Relaxed structures: Cr(110) on LaPO4(010) (monazite structure)

The metal film is strained to fit the substrate, and the learned potential PET-MAD placed it. DFT then relaxed the substrate's upper half and the film's two nearest planes, with the rest of the film rigid.

The substrate's slab alone (16 La, 64 O and 16 P atoms), relaxed in r2SCAN+rVV10:
96
Lattice="-4.4025 -5.2095 0 7.7489 -10.4189 0 0 0 32.4381" pbc="T T F"
O 2.139 -10.893 5.5
O -1.736 -5.684 5.5
O 4.531 -11.709 6.146
O 0.657 -6.499 6.146
P 3.025 -11.661 6.48
P -0.849 -6.452 6.48
La 1.017 -9.073 6.584
La -2.857 -3.864 6.584
O 2.608 -13.147 6.654
O -1.267 -7.937 6.654
O 7.369 -10.659 6.805
O 3.495 -5.45 6.805
O 3.155 -8.014 6.962
O -0.719 -2.805 6.962
La 5.243 -9.479 7.718
P 3.487 -6.699 7.71
La 1.369 -4.27 7.718
P -0.388 -1.489 7.71
O 2.948 -10.836 7.815
O -0.926 -5.627 7.815
O 4.874 -6.979 8.296
O 1 -1.769 8.296
O 6.303 -11.581 8.793
O 2.429 -6.371 8.793
O 0.839 -9.247 8.957
O -3.036 -4.038 8.957
O 2.296 -13.91 9.569
O -1.579 -8.7 9.569
La 1.954 -11.283 10.035
O 4.196 -9.74 10.044
La -1.92 -6.073 10.035
O 0.321 -4.531 10.044
P 3.749 -13.967 10.058
P -0.125 -8.757 10.058
O 4.092 -12.543 10.493
O 0.218 -7.334 10.493
O 4.413 -7.331 10.982
O 0.538 -2.122 10.982
O 3.854 -15.007 11.201
O -0.02 -9.797 11.201
La 6.1 -11.353 11.271
P 4.04 -8.787 11.26
La 2.226 -6.144 11.271
P 0.166 -3.577 11.26
O 2.534 -8.741 11.612
O -1.34 -3.531 11.612
O 4.926 -9.386 12.364
O 1.051 -4.177 12.364
O 2.295 -11.452 12.478
O -1.58 -6.242 12.478
O 4.686 -12.097 13.23
O 0.812 -6.888 13.23
P 3.18 -12.051 13.581
La 1.119 -9.486 13.57
P -0.694 -6.842 13.581
O 3.365 -5.831 13.639
La -2.756 -4.276 13.57
O -0.51 -0.622 13.639
O 2.808 -13.506 13.86
O -1.067 -8.297 13.86
O 3.126 -8.293 14.348
O -0.748 -3.084 14.348
O 3.024 -11.097 14.797
La 5.265 -9.554 14.805
P 3.469 -6.87 14.781
O -0.85 -5.888 14.797
La 1.391 -4.345 14.805
P -0.405 -1.661 14.781
O 4.924 -6.927 15.27
O 1.049 -1.718 15.27
O 6.382 -11.589 15.882
O 2.507 -6.379 15.882
O 0.911 -9.256 16.045
O -2.963 -4.046 16.045
O 2.342 -13.858 16.545
O -1.532 -8.649 16.545
O 4.27 -9.998 17.022
O 0.395 -4.789 17.022
P 3.731 -14.137 17.129
La 1.973 -11.358 17.121
P -0.144 -8.928 17.129
La -1.901 -6.148 17.121
O 4.063 -12.821 17.876
O 0.188 -7.612 17.876
O -0.151 -10.176 18.035
O -4.026 -4.966 18.035
O 4.61 -7.689 18.184
O 0.736 -2.48 18.184
La 6.201 -11.764 18.255
La 2.327 -6.554 18.255
P 4.192 -9.176 18.356
P 0.318 -3.967 18.356
O 2.686 -9.128 18.691
O -1.189 -3.918 18.691
O 5.076 -9.944 19.337
O 1.201 -4.735 19.337

The strained film alone (56 Cr atoms), relaxed in r2SCAN+rVV10:
56
Lattice="-4.4025 -5.2095 0 7.7489 -10.4189 0 0 0 32.4381" pbc="T T F"
Cr 1.912 -13.214 21.294
Cr 4.037 -12.097 21.294
Cr 6.163 -10.981 21.294
Cr 2.062 -10.237 21.294
Cr 4.188 -9.12 21.294
Cr 0.088 -8.376 21.294
Cr 2.213 -7.26 21.294
Cr -1.887 -6.516 21.294
Cr 4.339 -6.144 21.294
Cr 0.238 -5.399 21.294
Cr -3.862 -4.655 21.294
Cr 2.364 -4.283 21.294
Cr -1.737 -3.539 21.294
Cr 0.389 -2.423 21.294
Cr 3.962 -13.586 23.386
Cr 1.987 -11.725 23.386
Cr 4.113 -10.609 23.386
Cr 0.012 -9.865 23.386
Cr 6.239 -9.492 23.386
Cr 2.138 -8.748 23.386
Cr -1.963 -8.004 23.386
Cr 4.264 -7.632 23.386
Cr 0.163 -6.888 23.386
Cr 2.289 -5.771 23.386
Cr -1.812 -5.027 23.386
Cr 0.314 -3.911 23.386
Cr -1.661 -2.05 23.386
Cr 0.465 -0.934 23.386
Cr 1.912 -13.213 25.482
Cr 4.037 -12.097 25.482
Cr 6.163 -10.981 25.482
Cr 2.063 -10.237 25.482
Cr 4.188 -9.12 25.482
Cr 0.088 -8.376 25.482
Cr 2.213 -7.26 25.482
Cr -1.887 -6.516 25.482
Cr 4.339 -6.143 25.482
Cr 0.238 -5.399 25.482
Cr -3.862 -4.655 25.482
Cr 2.364 -4.283 25.482
Cr -1.736 -3.539 25.482
Cr 0.389 -2.422 25.482
Cr 3.962 -13.586 27.565
Cr 1.987 -11.725 27.564
Cr 4.113 -10.609 27.565
Cr 0.012 -9.865 27.565
Cr 6.239 -9.492 27.564
Cr 2.138 -8.748 27.564
Cr -1.963 -8.004 27.564
Cr 4.264 -7.632 27.565
Cr 0.163 -6.888 27.565
Cr 2.289 -5.771 27.564
Cr -1.812 -5.027 27.564
Cr 0.314 -3.911 27.565
Cr -1.661 -2.05 27.564
Cr 0.465 -0.934 27.565
